Relaxed surfaces of Sc2Zn2Al (Cmmm)

Miller indices refer to the conventional cell with roughly a = 4.3 Å, b = 13.2 Å, c = 3.2 Å. A slab's termination, or an adsorbate's site, needn't be the most stable one. Unless it was free, the lattice is the bulk crystal's, which may come from another functional.

A (041) slab (6 Al, 12 Sc and 12 Zn atoms), relaxed in r2SCAN:
30
Lattice="4.2592 0 0 2.1296 9.1914 0 0 0 27.275" pbc="T T F"
Zn 4.259 5.599 7.625
Sc 2.13 3.628 7.734
Sc 4.259 8.651 7.974
Al 4.259 1.495 8.151
Zn 2.13 6.639 8.339
Zn 4.259 3.626 9.611
Al 2.13 8.684 10.145
Sc 2.13 1.69 10.21
Sc 4.259 6.475 10.264
Zn 2.13 4.581 10.501
Zn 4.259 1.295 12.126
Sc 4.259 8.618 12.404
Sc 4.259 4.219 12.527
Al 2.13 6.384 12.518
Zn 2.13 2.269 13.007
Zn 2.13 8.413 14.268
Sc 4.259 6.464 14.748
Al 2.13 4.298 14.757
Sc 4.259 2.065 14.871
Zn 2.13 0.196 15.149
Zn 2.13 6.102 16.774
Sc 4.259 4.208 17.011
Al 2.13 1.998 17.13
Sc 2.13 8.992 17.065
Zn 4.259 7.056 17.664
Zn 2.13 4.044 18.936
Al 4.259 9.188 19.124
Sc 4.259 2.031 19.3
Sc 2.13 7.055 19.541
Zn 4.259 5.084 19.65

A (111) slab (6 Al, 12 Sc and 12 Zn atoms), relaxed in r2SCAN:
30
Lattice="5.3038 0 0 -1.7102 6.7923 0 0 0 28.3685" pbc="T T F"
Sc 1.859 4.813 7.63
Zn -0.845 3.782 7.672
Sc 3.593 1.137 8.142
Al -0.853 6.367 8.058
Zn 0.901 2.172 8.465
Zn 2.784 3.289 9.736
Sc 0.18 4.368 10.281
Al 2.78 5.921 10.253
Zn 4.471 1.76 10.736
Sc 1.815 0.677 10.804
Sc 3.184 3.813 12.524
Zn 0.529 2.723 12.593
Sc 4.866 0.106 13.108
Al 0.522 5.355 13.099
Zn 2.205 1.175 13.611
Zn 4.116 2.298 14.757
Sc 1.455 3.367 15.261
Al -1.214 4.91 15.269
Zn 0.488 0.75 15.776
Sc 1.427 6.453 15.844
Zn 1.85 1.713 17.632
Sc 4.506 2.795 17.565
Al 1.831 4.344 18.115
Sc -0.873 5.897 18.087
Zn 3.538 0.184 18.632
Zn 0.117 1.301 19.904
Sc 2.728 2.335 20.227
Al 0.16 3.898 20.31
Sc 2.752 5.452 20.738
Zn 0.152 6.484 20.696

A (001) slab (10 Al, 20 Sc and 20 Zn atoms), relaxed in r2SCAN:
50
Lattice="4.2592 0 0 0 13.3454 0 0 0 30.7027" pbc="T T F"
Sc 0 1.152 7.743
Sc 2.13 5.52 7.743
Zn 2.13 2.701 8.672
Zn 0 3.971 8.672
Zn 0 9.293 8.912
Zn 2.13 10.725 8.912
Al 2.13 0.138 9.346
Al 0 6.535 9.346
Sc 2.13 8.122 10.422
Sc 0 11.896 10.422
Sc 0 1.774 10.695
Sc 2.13 4.899 10.695
Zn 0 9.346 11.911
Zn 2.13 10.672 11.911
Al 2.13 -0.001 12.173
Al 0 6.673 12.173
Zn 2.13 2.671 12.477
Zn 0 4.002 12.477
Sc 2.13 8.369 13.663
Sc 0 11.65 13.663
Sc 0 1.42 13.854
Sc 2.13 5.253 13.854
Zn 2.13 2.68 15.288
Zn 0 3.993 15.288
Al 2.13 0 15.351
Al 0 6.673 15.351
Zn 0 9.352 15.415
Zn 2.13 10.666 15.415
Sc 2.13 8.093 16.848
Sc 0 11.925 16.848
Sc 0 1.696 17.04
Sc 2.13 4.977 17.04
Zn 0 9.343 18.226
Zn 2.13 10.675 18.226
Al 2.13 0.001 18.529
Al 0 6.672 18.529
Zn 2.13 2.673 18.792
Zn 0 4 18.792
Sc 2.13 8.446 20.008
Sc 0 11.572 20.008
Sc 0 1.449 20.28
Sc 2.13 5.224 20.28
Al 0 6.811 21.356
Al 2.13 13.207 21.356
Zn 2.13 2.62 21.791
Zn 0 4.052 21.791
Zn 0 9.374 22.03
Zn 2.13 10.644 22.03
Sc 2.13 7.825 22.96
Sc 0 12.193 22.96

A (021) slab (6 Al, 12 Sc and 12 Zn atoms), relaxed in r2SCAN with the first 15 atoms held:
30
Lattice="4.2592 0 0 2.1296 7.3834 0 0 0 31.6555" pbc="T T F"
Al 4.259 2.648 12.015
Sc 2.13 0.571 12.78
Zn 4.259 5.07 13.163
Zn 2.13 6.256 13.724
Sc 2.13 3.372 14.107
Al 4.259 1.295 14.872
Sc 4.259 6.602 15.636
Zn 4.259 3.717 16.019
Zn 2.13 4.904 16.581
Sc 2.13 2.02 16.963
Al 2.13 7.326 17.728
Sc 4.259 5.249 18.493
Zn 4.259 2.365 18.875
Zn 2.13 3.551 19.437
Sc 2.13 0.667 19.82
Zn 2.13 0.182 7.726
Zn 4.259 1.462 8.078
Sc 2.13 5.8 8.38
Al 4.259 3.944 9.392
Sc 2.13 2.046 9.884
Zn 4.259 6.437 10.235
Zn 4.259 0.237 10.762
Sc 2.13 4.767 11.305
Al 2.13 5.98 20.627
Sc 4.259 3.85 21.262
Zn 4.259 0.999 21.808
Zn 2.13 2.116 22.471
Sc 4.259 6.614 22.78
Al 2.13 4.644 23.167
Sc 4.259 2.914 24.078
